Relaxed structures: amorphous SiO2/HfO2 with an oxide layer of 50% Ag and 50% La

Each slab has the added oxide between SiO2 below and HfO2 above. Learned potentials melted, quenched and relaxed it. DFT then relaxed only its middle, for up to 12 steps.

A slab (Ag4Hf24La4O104Si24), relaxed in r2SCAN:
160
Lattice="10.5 0 0 0 10.5 0 0 0 29" pbc="T T F"
O 7.487 4.775 5.193
O 4.785 4.361 5.302
O 6.222 2.207 5.465
O 9.976 4.324 5.626
O 2.153 3.563 5.662
O 9.567 6.902 5.658
Si 6.265 3.812 5.751
O 1.538 8.068 5.878
O 0.274 1.742 5.952
Si 8.825 5.439 5.956
O 9.984 9.557 6.047
O 6.051 10.086 6.025
O 8.296 1.01 6.119
Si 0.625 3.317 6.196
Si 3.409 4.463 6.185
O 2.889 5.972 6.207
O 4.306 8.141 6.282
Si 6.728 1.001 6.449
Si 10.488 8.053 6.396
Si 9.77 0.587 6.54
Si 2.859 7.511 6.647
Si 5.507 8.925 7.028
O 6.395 3.799 7.372
O 8.242 5.737 7.442
O 6.797 7.999 7.466
O 3.838 4.085 7.719
O 0.604 3.731 7.751
O 0.049 7.833 8.048
O 9.853 0.628 8.147
O 6.477 1.127 8.077
O 2.609 7.785 8.23
Si 7.15 6.618 8.259
O 4.895 9.647 8.347
Si 5.287 4.387 8.381
O 5.663 5.964 8.447
Si 5.326 0.521 9.089
Si 1.272 7.797 9.137
O 4.099 1.584 9.214
Si 0.3 3.439 9.308
O 9.439 2.56 9.542
O 7.813 7.025 9.64
Si 9.466 0.952 9.666
O 1.673 2.724 9.798
O 1.111 9.241 9.843
O 5.42 3.927 9.931
O 8.248 0.032 10.147
O 10.316 4.723 10.18
O 1.425 6.671 10.253
Si 2.996 1.968 10.361
O 5.819 0.154 10.594
O 0.023 0.772 10.896
O 7.83 4.094 10.904
O 2.644 0.518 11.038
Si 1.228 10.225 11.094
Si 6.279 4.392 11.24
Si 7.47 7.052 11.206
Ag 3.193 6.209 11.281
Si 9.23 4.772 11.391
Si 7.199 10.201 11.362
O 6.199 6.036 11.494
O 3.541 2.852 11.579
O 7.2 8.564 11.664
O 8.817 6.328 11.84
Ag 0.594 7.144 12.165
O 5.831 3.554 12.547
O 0.99 9.621 12.582
O 7.497 0.442 12.731
O 9.762 3.925 12.655
Si 4.202 3.402 12.948
O 3.674 4.875 13.198
Ag 2.85 8.674 13.164
O 1.009 5.56 13.65
Si 0.101 4.259 14.022
La 10.074 0.619 14.134
O 4.198 7.406 14.139
O 4.142 2.359 14.185
O 0.806 2.864 14.485
La 6.383 1.506 14.648
Hf 2.714 6.093 14.596
O 8.539 2.174 14.957
O 9.666 4.711 15.277
O 10.145 9.011 15.268
O 1.95 10.258 15.254
Ag 9.113 7.052 15.83
O 1.851 7.538 15.752
La 5.77 7.899 15.751
O 6.481 10.13 15.757
Si 1.163 8.981 15.907
O 2.895 4.752 15.959
La 2.575 1.875 16.227
O 7.098 6.173 16.352
O 0.032 1.179 16.469
Hf 9.547 3.076 16.454
O 4.931 1.387 17.275
O 0.953 3.59 17.447
O 0.888 9.216 17.54
O 8.073 1.261 17.64
O 8.075 3.846 17.612
O 4.86 9.058 17.593
O 4.652 6.417 17.681
O 8.096 9.132 17.731
O 4.725 3.916 17.762
Hf 6.309 0.005 17.905
Hf 3.064 5.121 17.905
Hf 6.409 5.183 17.938
Hf 9.669 10.47 17.904
O 2.689 1.723 18.661
O 2.503 6.742 18.9
O 9.912 6.935 18.905
Hf 4.59 2.433 19.122
O 10.019 1.469 19.193
O 6.645 6.67 19.221
Hf 4.518 7.981 19.19
Hf 8.085 2.633 19.302
Hf 1.023 2.83 19.305
Hf 8.227 7.877 19.307
Hf 1.063 8.044 19.277
O 6.305 1.4 19.469
O 6.446 3.948 19.695
O 2.827 4.059 19.668
O 2.889 9.117 19.75
O 6.28 9.22 19.701
O 9.855 9.368 19.729
O 9.788 3.895 19.791
O 1.103 2.807 21.371
O 4.605 2.804 21.37
O 8.1 2.806 21.369
O 1.107 8.057 21.375
O 4.601 8.055 21.369
O 8.102 8.055 21.372
O 1.103 0.085 21.567
O 4.601 0.083 21.568
O 8.102 0.082 21.566
O 1.103 5.335 21.566
O 4.603 5.332 21.564
O 8.103 5.334 21.566
Hf 2.853 4.22 21.852
Hf 6.352 4.22 21.852
Hf 9.852 4.222 21.853
Hf 2.852 9.47 21.857
Hf 6.35 9.47 21.854
Hf 9.852 9.472 21.857
Hf 1.102 1.558 22.956
Hf 4.602 1.558 22.957
Hf 8.101 1.558 22.954
Hf 1.104 6.806 22.958
Hf 4.603 6.807 22.954
Hf 8.103 6.807 22.957
O 2.853 2.853 23.328
O 6.352 2.854 23.33
O 9.849 2.854 23.327
O 2.856 8.102 23.334
O 6.35 8.103 23.328
O 9.852 8.103 23.332
O 2.85 0.411 23.383
O 6.353 0.412 23.378
O 9.852 0.412 23.381
O 2.854 5.659 23.379
O 6.353 5.661 23.378
O 9.854 5.661 23.38

A slab (Ag4Hf24La4O104Si24), relaxed in r2SCAN:
160
Lattice="10.5 0 0 0 10.5 0 0 0 29" pbc="T T F"
O 8.751 1.072 5.149
O 0.899 1.515 5.266
O 9.747 3.645 5.356
O 7.981 8.925 5.426
O 6.188 0.344 5.627
O 9.071 6.394 5.633
O 3.649 1.097 5.681
Si 9.928 2.061 5.737
Si 7.746 10.481 5.866
O 7.373 4.471 6.005
Si 8.949 4.845 6.138
Si 2.13 1.106 6.264
Si 8.864 7.868 6.308
O 10.311 8.581 6.387
Si 5.07 1.144 6.479
O 5.533 2.681 6.645
O 1.906 10.106 6.841
Si 6.373 3.944 7.156
O 9.815 1.931 7.365
O 2.064 2.247 7.397
O 8.029 0.079 7.472
O 5.334 5.141 7.497
Si 0.784 9.171 7.524
O 9.45 4.824 7.695
O 8.181 7.773 7.793
O 4.922 0.519 7.979
O 1.421 7.861 8.21
Si 9.256 0.728 8.304
O 7.304 3.575 8.449
O 10.433 10.126 8.536
O 3.167 4.187 8.646
Si 4.35 5.271 8.765
O 3.718 6.763 8.845
Si 2.384 2.801 8.861
Si 8.488 4.556 8.989
Si 2.255 7.234 9.414
Si 8.361 7.533 9.39
Si 4.627 1.014 9.51
O 3.122 1.585 9.605
O 7.993 5.968 9.599
O 8.898 1.064 9.822
O 1.068 3.002 9.787
O 9.859 7.863 9.92
O 5.488 2.293 10.034
O 5.249 4.905 10.104
O 1.53 5.936 10.113
O 9.154 3.782 10.205
O 7.387 8.483 10.26
O 1.985 8.4 10.534
O 4.776 10.271 10.504
Si 10.477 3.276 10.923
Si 5.291 3.555 11.046
Si 0.412 8.402 11.048
Si 9.394 0.558 11.29
O 0.045 9.92 11.448
Si 1.192 5.859 11.718
O 3.848 3.636 11.806
Si 7.44 8.907 11.847
O 10.087 1.958 11.859
O 0.434 4.431 11.98
O 8.088 10.416 11.968
Si 4.87 10.18 12.133
O 0.401 7.205 12.169
O 6.369 3.44 12.272
O 5.89 8.918 12.404
O 2.57 5.842 12.535
O 5.678 0.975 12.642
O 8.151 7.867 12.796
O 3.472 9.967 12.842
Si 3.372 4.545 13.078
Si 6.312 2.235 13.464
O 4.585 5.224 14.007
O 2.563 3.616 14.097
Ag 2.994 1.235 14.222
O 7.736 2.007 14.153
La 6.647 6.799 14.183
O 5.164 2.457 14.603
La 10.178 2.56 14.604
O 8.436 5.658 14.642
Ag 2.857 8.973 14.554
O 9.799 0.345 15.2
Hf 4.245 3.967 15.612
Ag 9.489 7.131 15.674
O 1.603 1.477 15.969
Ag 7.531 4.37 16.064
O 6.072 8.323 16.067
La 7.702 10.395 16.204
O 1.942 8.641 16.383
O 9.581 3.197 16.578
Hf 0.684 10.313 16.553
O 2.772 4.368 16.753
O 9.579 8.904 16.905
O 5.627 3.983 17
O 7.297 1.645 17.701
O 10.317 1.001 18.017
La 1.805 2.901 18.018
Hf 5.762 8.034 18.02
O 3.965 6.8 18.095
O 4.025 1.793 18.197
O 7.332 6.65 18.233
Hf 2.34 8.079 18.282
O 7.306 9.254 18.325
Hf 9.014 2.608 18.439
O 0.483 7.069 18.368
Hf 5.826 2.733 18.627
Hf 8.966 8.033 18.637
O 1.696 9.927 18.68
O 4.252 9.276 18.8
O 10.335 4.086 18.989
O 7.603 3.775 19.208
O 5.326 4.413 19.748
O 2.29 4.587 19.687
Hf 3.853 0.527 19.756
Hf 0.546 5.672 19.849
Hf 0.242 0.304 19.945
Hf 7.162 5.557 19.92
Hf 3.879 5.75 19.868
O 9.638 9.219 19.979
O 9.074 6.525 20.228
O 2.097 1.459 20.28
O 5.491 1.563 20.286
O 9.372 1.739 20.29
O 5.649 6.959 20.283
O 2.243 7.124 20.278
O 7.405 0.45 21.977
O 0.399 0.456 21.979
O 3.901 0.451 21.977
O 0.407 5.707 21.984
O 3.899 5.699 21.981
O 7.4 5.7 21.979
O 0.402 2.984 22.17
O 3.902 2.977 22.174
O 7.404 2.976 22.173
O 0.404 8.232 22.173
O 3.902 8.226 22.176
O 7.404 8.226 22.174
Hf 2.15 1.865 22.459
Hf 5.652 1.863 22.461
Hf 9.154 1.864 22.463
Hf 2.152 7.113 22.468
Hf 5.652 7.113 22.465
Hf 9.154 7.115 22.463
Hf 0.403 4.45 23.565
Hf 3.901 4.448 23.565
Hf 7.403 4.448 23.563
Hf 0.403 9.702 23.563
Hf 3.903 9.7 23.561
Hf 7.404 9.699 23.562
O 2.151 0.494 23.932
O 5.652 0.492 23.934
O 9.151 0.492 23.938
O 2.153 5.743 23.944
O 5.651 5.741 23.937
O 9.15 5.742 23.935
O 2.15 3.3 23.988
O 5.653 3.3 23.987
O 9.154 3.301 23.991
O 2.153 8.553 23.991
O 5.653 8.551 23.988
O 9.154 8.551 23.99

A slab (Ag4Hf24La4O104Si24), relaxed in r2SCAN:
160
Lattice="10.5 0 0 0 10.5 0 0 0 30" pbc="T T F"
O 8.5 3.417 5.309
O 6.526 1.433 5.827
Si 7.221 2.867 6.228
O 3.839 0.305 6.397
O 5.876 3.805 6.441
Si 9.366 3.855 6.698
Si 5.399 0.698 6.793
O 0.466 3.497 6.918
O 9.153 5.465 6.851
O 6.089 9.77 7.061
O 1.533 9.385 7.248
Si 2.679 0.043 7.545
O 3.312 3.668 7.542
O 8.234 2.994 7.581
O 7.688 7.738 7.639
O 1.906 1.447 7.776
Si 1.785 3.06 7.843
Si 4.943 3.433 7.752
O 5.182 1.82 7.984
Si 8.811 6.591 7.971
O 10.291 7.312 8.164
Si 6.584 8.789 8.229
Si 1.046 8.331 8.427
O 5.672 4.279 8.932
O 2.461 7.602 8.87
O 5.242 8.067 8.851
O 3.459 9.999 8.891
O 8.081 5.749 9.169
O 1.367 3.552 9.34
O 7.314 9.8 9.277
Si 3.756 8.474 9.422
O 0.505 9.265 9.641
Si 6.827 4.927 9.863
O 0.402 1.37 10.339
Ag 2.62 5.963 10.638
Si 0.769 2.896 10.71
O 7.445 3.735 10.764
O 10.02 3.888 10.841
Si 0.217 10.343 10.807
O 6.188 5.998 10.921
Si 7.658 9.666 10.895
O 3.506 8.449 11.021
O 9.163 10.192 11.237
O 7.667 8.106 11.325
Si 8.709 4.132 11.713
O 6.517 10.463 11.688
O 8.609 5.754 11.95
O 1.362 9.978 11.888
O 1.673 2.953 12.026
Si 7.244 6.699 12.002
Ag 0.362 6.668 12.211
Si 2.856 9.416 12.227
O 3.919 0.115 12.361
O 3.134 5.061 12.443
Si 5.437 10.324 12.926
O 8.803 3.263 13.026
Si 2.031 4.113 13.167
Ag 5.116 4.727 13.23
O 6.748 6.666 13.492
O 5.439 8.865 13.546
O 0.727 4.917 13.636
O 2.629 8.529 13.552
O 5.779 0.932 14.033
O 0.169 7.791 14.204
O 6.575 3.625 14.416
Si 8.136 3.177 14.506
O 2.702 3.419 14.485
Si 1.507 8.523 14.744
Ag 9.073 9.129 14.667
O 8.198 1.582 14.852
Hf 6.194 7.824 15.141
O 1.172 10.045 15.189
Si 6.854 0.767 15.263
O 7.209 9.704 15.458
O 8.817 4.083 15.622
La 10.339 5.739 15.744
O 4.794 6.393 15.68
O 1.031 2.026 16.003
Si 2.295 3.052 16.037
O 2.01 7.62 16
O 7.876 7.069 16.058
La 5.603 3.793 16.438
Si 0.804 0.492 16.489
O 6.19 1.405 16.582
O 4.945 8.824 16.637
O 3.628 2.42 16.687
O 1.848 4.439 16.826
O 9.807 0.158 17.016
Hf 3.698 7.357 17.035
O 1.928 0.165 17.626
La 4.533 0.354 17.873
O 6.171 5.642 17.887
O 9.834 6.04 18.034
Hf 7.917 6.579 18.003
O 3.635 6.045 18.564
O 7.416 8.444 18.675
Hf 8.833 10.015 18.688
O 6.407 3.341 18.887
O 3.181 8.685 18.87
O 10.384 8.653 18.942
O 0.278 3.408 18.982
Hf 1.811 4.617 18.968
O 3.519 3.601 19.186
O 7.454 0.709 19.4
Hf 5.179 4.88 19.503
Hf 1.408 9.853 19.469
O 10.145 0.528 19.823
O 4.898 1.175 20.05
O 7.811 6.249 20.086
O 1.798 6.155 20.268
O 1.969 1.056 20.413
Hf 6.817 2.227 20.447
La 10.117 6.943 20.533
Hf 0.01 2.344 20.591
Hf 3.404 7.532 20.565
O 5.154 6.408 20.738
Hf 6.799 7.89 20.688
Hf 3.446 2.3 20.764
O 8.648 3.075 21.036
O 1.675 3.557 21.136
O 1.746 8.735 21.122
O 8.534 8.79 21.144
O 5.043 8.857 21.105
O 5.193 3.57 21.181
O 3.386 2.328 22.788
O 6.883 2.332 22.791
O 10.389 2.335 22.786
O 3.388 7.58 22.779
O 6.888 7.583 22.784
O 10.387 7.585 22.787
O 3.387 4.854 22.975
O 6.889 4.858 22.978
O 10.386 4.862 22.985
O 3.389 10.106 22.982
O 6.89 10.111 22.976
O 10.389 10.111 22.974
Hf 1.635 3.743 23.27
Hf 5.138 3.739 23.269
Hf 8.638 3.745 23.272
Hf 1.638 8.993 23.265
Hf 5.139 8.993 23.266
Hf 8.639 8.994 23.266
Hf 3.388 1.077 24.372
Hf 6.889 1.076 24.372
Hf 10.389 1.078 24.368
Hf 3.389 6.327 24.363
Hf 6.889 6.33 24.367
Hf 10.389 6.332 24.372
O 1.634 2.37 24.744
O 5.134 2.372 24.748
O 8.64 2.37 24.742
O 1.64 7.622 24.738
O 5.137 7.622 24.737
O 8.637 7.624 24.74
O 1.64 5.181 24.796
O 5.138 5.18 24.789
O 8.636 5.182 24.8
O 1.637 10.428 24.794
O 5.141 10.43 24.793
O 8.639 10.429 24.794

A slab (Ag4Hf24La4O104Si24), relaxed in r2SCAN:
160
Lattice="10.5 0 0 0 10.5 0 0 0 29" pbc="T T F"
O 1.021 2.878 5.488
O 8.848 3.365 5.468
O 9.662 0.844 5.618
O 8.934 8.699 5.615
O 3.728 3.622 5.653
O 1.872 5.429 5.675
O 8.555 5.945 5.697
O 6.349 4.383 5.95
O 5.6 1.878 5.956
Si 10.038 2.383 6.008
Si 2.183 3.877 6.083
Si 7.954 4.515 6.214
O 3.03 7.819 6.302
Si 5.149 3.364 6.402
Si 9.135 7.288 6.417
Si 8.817 10.15 6.35
O 4.617 9.996 6.47
O 7.244 10.468 6.467
Si 1.817 6.752 6.63
O 0.26 7.228 6.594
Si 5.798 0.552 6.847
Si 4.233 8.568 7.137
O 5.679 7.827 7.332
O 10.024 2.492 7.636
O 2.139 3.711 7.704
O 8.171 4.303 7.829
O 8.223 7.359 7.776
O 9.385 9.998 7.851
O 4.959 3.397 8.029
O 2.187 6.271 8.141
O 5.723 0.973 8.429
Si 6.803 7.678 8.501
Si 9.48 3.697 8.578
O 1.15 9.013 8.649
O 0.044 4.913 8.68
Si 1.66 4.864 8.737
O 3.749 8.803 8.651
Si 10.202 9.527 9.133
Si 5.45 2.449 9.25
O 6.542 6.287 9.364
O 6.762 8.902 9.546
Si 2.498 9.093 9.566
O 10.447 0.45 9.935
O 9.168 2.893 9.936
O 6.412 3.564 10.024
O 9.258 8.647 10.131
O 2.725 0.041 10.181
O 2.184 4.605 10.235
O 7.946 0.528 10.433
O 4.441 2.004 10.424
Si 6.318 5.16 10.54
Si 9.314 1.403 10.572
Si 7.848 9.405 10.637
O 2.35 7.989 10.704
Si 3.257 1.179 11.169
O 1.979 2.175 11.286
Ag 9.923 6.46 11.318
O 4.989 5.456 11.361
Si 1.82 3.753 11.567
O 7.593 5.39 11.621
O 0.233 4.027 11.869
O 9.558 1.667 12.153
Si 1.744 8.091 12.22
O 7.6 9.088 12.187
O 0.507 9.088 12.374
O 3.744 0.581 12.597
O 1.429 6.554 12.563
Ag 5.683 10.008 12.63
Si 9.933 3.054 12.899
O 2.669 4.022 12.903
O 3.05 8.478 13.133
Si 7.882 5.273 13.241
La 3.828 6.104 13.175
O 8.605 3.8 13.44
O 8.807 6.502 13.737
La 9.447 9.175 13.956
O 0.424 2.753 14.143
O 6.501 5.112 14.091
Hf 3.114 10.103 14.468
Ag 0.205 5.971 14.706
O 8.758 0.72 14.817
Hf 2.43 3.424 14.931
O 4.508 3.689 14.936
O 2.785 1.474 15.131
O 1.096 9.75 15.146
O 5.041 10.199 15.149
O 2.261 5.479 15.199
Si 5.559 4.846 15.437
La 6.645 1.721 15.547
O 4.761 6.245 15.53
Hf 10.14 1.824 15.877
O 3.233 8.533 15.964
O 8.612 2.706 16.597
O 1.211 3.163 16.621
O 6.303 4.211 16.7
Hf 3.112 6.584 16.806
Hf 4.977 9.243 17.123
O 10.487 0.387 17.195
Hf 1.474 9.372 17.175
O 6.315 0.451 17.314
O 1.202 7.364 17.318
O 6.705 8.1 17.27
Ag 2.966 1.685 17.619
O 3.241 4.726 17.691
O 3.163 10.071 17.942
O 10.246 5.153 18.105
O 4.388 7.427 18.096
La 8.089 4.216 18.441
Hf 1.345 3.977 18.59
O 5.816 2.554 18.965
Hf 4.659 4.075 19.029
O 0.396 9.157 18.998
Hf 9.875 0.595 19.134
O 0.374 2.343 19.109
Hf 0.081 6.979 19.103
Hf 6.381 7.515 19.077
O 5.978 5.547 19.233
Hf 6.507 0.663 19.297
O 5.532 9.421 19.276
O 8.442 6.47 19.45
O 8.27 1.995 19.476
O 3.025 2.922 19.547
O 8.199 9.845 19.526
O 1.646 5.913 19.633
O 4.49 0.747 21.189
O 9.737 0.744 21.169
O 4.488 4.245 21.188
O 9.737 4.239 21.173
O 4.49 7.741 21.188
O 9.738 7.745 21.171
O 1.962 0.743 21.376
O 7.208 0.74 21.373
O 1.963 4.239 21.379
O 7.208 4.242 21.366
O 1.964 7.744 21.378
O 7.209 7.74 21.363
Hf 3.08 2.491 21.674
Hf 8.326 2.491 21.651
Hf 3.08 5.992 21.672
Hf 8.328 5.991 21.651
Hf 3.078 9.494 21.671
Hf 8.326 9.491 21.65
Hf 0.485 0.741 22.759
Hf 5.744 0.739 22.77
Hf 0.489 4.238 22.761
Hf 5.745 4.24 22.768
Hf 0.489 7.742 22.759
Hf 5.746 7.738 22.766
O 4.45 2.495 23.148
O 9.695 2.49 23.126
O 4.449 5.992 23.148
O 9.696 5.992 23.125
O 4.449 9.494 23.143
O 9.693 9.496 23.125
O 1.637 2.488 23.195
O 6.893 2.492 23.184
O 1.635 5.991 23.188
O 6.894 5.991 23.182
O 1.634 9.491 23.192
O 6.892 9.485 23.184

A slab (Ag4Hf24La4O104Si24), relaxed in r2SCAN:
160
Lattice="10.5 0 0 0 10.5 0 0 0 29" pbc="T T F"
O 0.058 4.29 5.121
O 0.013 8.662 5.113
O 9.067 2.102 5.229
O 8.322 10.027 5.192
O 1.52 6.485 5.364
O 8.272 7.332 5.387
O 6.614 1.457 5.511
O 2.605 4.09 5.486
O 2.578 8.879 5.453
O 8.034 4.657 5.583
Si 9.26 3.594 5.79
Si 1.286 8.006 5.841
Si 9.034 8.709 5.762
Si 8.101 0.973 5.865
Si 1.323 4.971 5.861
O 4.821 10.1 5.876
O 4.25 2.17 5.97
O 4.728 7.453 6.007
O 4.949 4.838 6.309
Si 3.943 8.838 6.303
Si 5.319 1.043 6.366
Si 3.852 3.66 6.398
Si 8.076 6.075 6.39
Si 5.199 6.271 7.013
O 6.773 6.34 7.274
O 9.481 3.463 7.407
O 9.126 8.83 7.387
O 8.233 0.871 7.488
O 1.112 4.947 7.489
O 9.29 6.03 7.472
O 1.049 8.034 7.454
O 3.565 8.89 7.882
O 5.707 0.946 7.956
O 3.523 3.583 7.958
Si 10.117 4.784 8.111
Si 10.39 8.672 8.389
O 4.507 6.543 8.46
Si 7.152 0.854 8.707
O 1.491 1.993 8.735
O 0.449 10.097 8.926
Si 2.373 3.287 8.988
Si 3.631 7.801 9.104
O 7.213 2.206 9.598
O 9.998 7.744 9.625
O 10.193 4.735 9.686
O 7.261 10.093 9.677
Si 0.734 0.924 9.794
O 2.358 7.135 9.765
O 6.822 7.54 10.14
O 2.416 4.056 10.306
O 4.29 8.693 10.318
O 9.961 1.55 10.496
Ag 6.28 5.675 10.761
Si 7.181 8.911 10.791
O 1.853 0.645 10.978
Si 7.311 2.6 11.146
Si 9.649 4.744 11.231
Si 9.696 7.693 11.211
O 8.494 3.661 11.402
O 6.026 3.594 11.463
O 9.058 6.214 11.517
La 2.127 5.924 11.65
O 8.628 8.862 11.582
O 3.908 2.212 11.664
Si 4.531 8.909 11.884
O 6.117 9.339 12.033
O 0.55 7.784 12.07
Si 2.886 1.048 12.168
O 7.514 1.443 12.219
O 0.318 4.31 12.219
Si 4.785 3.326 12.494
O 3.706 10.17 12.513
La 10.085 1.907 12.8
O 4.161 4.793 12.825
O 4.195 7.591 12.779
O 2.102 1.629 13.468
Ag 0.568 9.263 13.521
O 5.223 2.593 13.874
O 2.084 5.86 14.12
La 6.765 0.601 14.254
O 9.12 0.059 14.425
Hf 4.033 6.326 14.422
O 8.948 2.844 14.538
O 4.412 0.392 15.279
La 3.404 2.432 15.347
O 2.95 7.68 15.536
O 4.122 4.668 15.618
Hf 1.115 6.569 15.746
Ag 8.308 6.73 15.671
O 10.258 7.986 15.698
O 1.383 10.178 15.685
O 5.71 6.807 15.789
O 6.834 9.216 15.786
Hf 3.237 9.62 16.122
Hf 9.928 10.078 16.115
Hf 9.124 3.352 16.369
O 7.545 4.576 16.404
O 0.039 4.921 16.381
Si 6.098 8.163 16.739
O 10.229 1.506 16.863
Hf 5.649 4.825 16.903
O 5.092 2.868 17.248
O 4.651 8.709 17.361
O 7.845 1.922 17.479
O 1.724 6.408 17.677
O 2.975 10.487 17.896
O 8.908 6.498 18.055
O 9.143 9.739 18.08
O 4.754 5.951 18.239
O 6.836 8.026 18.192
Ag 1.196 9.027 18.402
O 9.778 3.535 18.528
Hf 10.459 5.448 18.541
Hf 6.334 2.199 18.642
Hf 9.572 1.494 18.823
Hf 3.146 6.112 19.175
Hf 8.558 8.094 19.173
Hf 4.121 9.563 19.219
O 0.638 0.449 19.421
O 5.559 0.507 19.373
O 6.329 4.041 19.42
O 1.768 4.672 19.605
O 0.118 7.453 19.638
O 3.035 7.899 19.89
O 7.803 1.67 20.333
O 10.293 2.275 20.77
O 10.007 5.388 20.825
O 3.017 10.31 20.757
O 7.804 6.573 20.922
O 4.388 5.787 21.039
O 7.977 9.403 20.978
O 5.292 9.161 21.12
Hf 1.181 0.61 21.32
Hf 0.895 3.956 21.284
Hf 5.879 4.268 21.305
Hf 6.321 0.507 21.387
O 5.185 2.346 21.46
Hf 0.787 7.217 21.541
O 0.329 9.186 21.656
O 2.208 2.506 21.811
Hf 6.459 7.69 22.067
Hf 8.879 2.192 22.23
O 1.823 5.412 22.29
O 7.513 3.687 22.352
Hf 8.668 5.5 22.447
Hf 3.667 9.327 22.523
O 2.371 7.74 22.749
Hf 9.052 9.47 22.689
O 10.2 0.742 22.84
O 6.389 5.763 22.754
O 7.701 0.648 22.895
Hf 3.794 2.097 22.893
O 9.975 3.88 22.873
Hf 3.677 6 22.854
O 9.751 7.16 22.933
O 4.985 0.407 23.013
O 2.472 0.389 23.053
O 4.756 7.713 23.286
O 4.125 4.047 23.368
O 7.518 8.448 23.46

A slab (Ag4Hf24La4O104Si24), relaxed in r2SCAN:
160
Lattice="10.5 0 0 0 10.5 0 0 0 29" pbc="T T F"
O 4.976 3.59 5.276
O 7.311 4.863 5.327
O 5.118 6.359 5.336
O 6.064 8.851 5.388
O 5.819 0.955 5.477
O 8.28 0.032 5.609
O 8.697 2.614 5.582
O 0.345 1.408 5.655
O 3.318 1.573 5.754
Si 5.746 4.946 5.792
Si 4.845 2.131 6.028
O 3.46 8.271 5.991
Si 6.719 10.214 6.013
Si 8.514 4.124 6.14
O 9.864 5.05 6.085
Si 5.002 7.804 6.066
Si 9.296 1.217 6.158
Si 1.825 1.175 6.332
O 1.703 10.051 6.338
O 1.164 7.209 6.543
Si 2.095 8.552 6.818
Si 0.31 5.913 7.117
O 5.679 4.941 7.425
O 5.481 2.404 7.538
O 1.847 2.175 7.62
O 7.958 3.794 7.636
O 5.318 7.782 7.666
O 6.62 9.999 7.65
O 9.252 0.925 7.788
O 1.253 4.799 7.849
Si 6.4 3.652 8.109
O 9.771 6.56 8.143
O 2.117 8.838 8.416
Si 1.799 3.466 8.599
Si 5.643 9.071 8.599
O 8.858 8.914 8.817
O 4.357 10.012 8.917
Si 9.158 0 9.11
Si 9.357 7.479 9.38
O 3.195 3.413 9.457
Si 2.85 9.838 9.507
O 6.356 3.637 9.696
O 2.553 0.87 9.851
O 0.931 2.952 9.922
O 0.035 10.406 9.993
O 8.045 0.683 10.062
O 8.216 6.614 10.105
O 6.199 8.617 10.053
Si 2.378 2.335 10.474
O 0.038 7.8 10.478
O 2.244 9.142 10.867
Si 0.622 9.249 10.978
Si 6.264 3.665 11.293
Si 7.719 0.899 11.633
Si 8.068 6.22 11.668
Si 6.245 8.682 11.684
O 6.93 2.289 11.855
O 4.799 3.825 11.856
O 7.093 4.934 11.852
O 2.713 2.355 12.022
O 6.851 10.125 12.125
O 7.228 7.509 12.306
O 4.794 8.462 12.327
O 9.424 5.881 12.402
O 9.076 1.061 12.508
O 0.126 9.469 12.501
O 2.571 4.895 12.744
Si 3.488 3.6 12.798
Ag 9.072 3.543 13.203
La 1.108 6.473 13.19
Si 10.099 0.196 13.478
O 2.441 8.207 13.695
Si 4.053 8.278 13.802
O 0.718 1.129 14.112
O 3.935 3.139 14.276
O 4.522 6.897 14.544
Ag 4.155 1.037 14.556
O 9.25 10.179 14.749
O 4.402 9.482 14.812
O 0.017 3.714 14.912
La 6.798 6.559 14.978
O 9.425 7.107 14.999
O 8.105 4.613 15.246
O 1.544 5.943 15.618
Hf 10.083 5.433 15.843
Hf 0.227 1.982 15.931
O 7.227 8.357 16.114
Hf 9.13 8.804 16.177
La 3.52 4.42 16.312
La 2.634 8.064 16.503
Ag 6.013 10.444 16.53
O 1.803 2.798 16.688
Hf 7.537 3.792 17.005
O 6.067 5.244 17.042
O 0.375 8.291 17.061
O 0.821 0.422 17.206
O 6.31 2.283 17.157
O 9.273 2.521 17.327
O 3.678 10.238 17.44
O 9.214 5.422 17.578
O 3.751 6.287 17.726
Hf 2.613 1.307 17.942
O 3.944 2.805 18.083
O 8.885 9.555 18.084
O 5.948 9.397 18.704
O 2.251 8.428 18.844
Hf 0.505 9.539 18.843
Hf 5.433 6.082 18.93
O 7.495 3.762 19.055
Hf 5.655 2.488 19.151
O 7.282 6.88 19.223
Hf 9.058 2.419 19.44
Hf 3.95 9.504 19.431
O 2.085 0.321 19.526
O 7.374 1.181 19.541
Hf 9.018 6.048 19.486
Hf 7.608 9.715 19.568
Ag 2.227 6.261 19.654
O 9.984 0.66 19.901
O 9.98 4.211 19.949
O 5.095 4.363 19.89
O 10.074 7.725 19.866
O 4.739 0.856 19.952
O 4.675 7.644 19.988
O 3.477 2.491 21.581
O 8.728 2.487 21.581
O 3.479 5.984 21.576
O 8.726 5.989 21.576
O 3.477 9.501 21.573
O 8.725 9.499 21.572
O 0.752 2.49 21.78
O 6.002 2.486 21.77
O 0.749 5.987 21.773
O 6 5.982 21.777
O 0.75 9.491 21.77
O 5.999 9.486 21.773
Hf 4.883 0.737 22.062
Hf 10.133 0.739 22.065
Hf 4.884 4.233 22.067
Hf 10.136 4.236 22.068
Hf 4.889 7.735 22.063
Hf 10.137 7.739 22.06
Hf 2.22 2.488 23.167
Hf 7.467 2.484 23.163
Hf 2.222 5.987 23.159
Hf 7.472 5.983 23.162
Hf 2.221 9.491 23.157
Hf 7.472 9.488 23.159
O 3.51 0.739 23.536
O 8.759 0.736 23.537
O 3.512 4.238 23.54
O 8.759 4.238 23.536
O 3.513 7.74 23.529
O 8.764 7.74 23.529
O 1.068 0.736 23.591
O 6.316 0.737 23.588
O 1.071 4.24 23.594
O 6.319 4.232 23.592
O 1.075 7.739 23.582
O 6.325 7.734 23.588
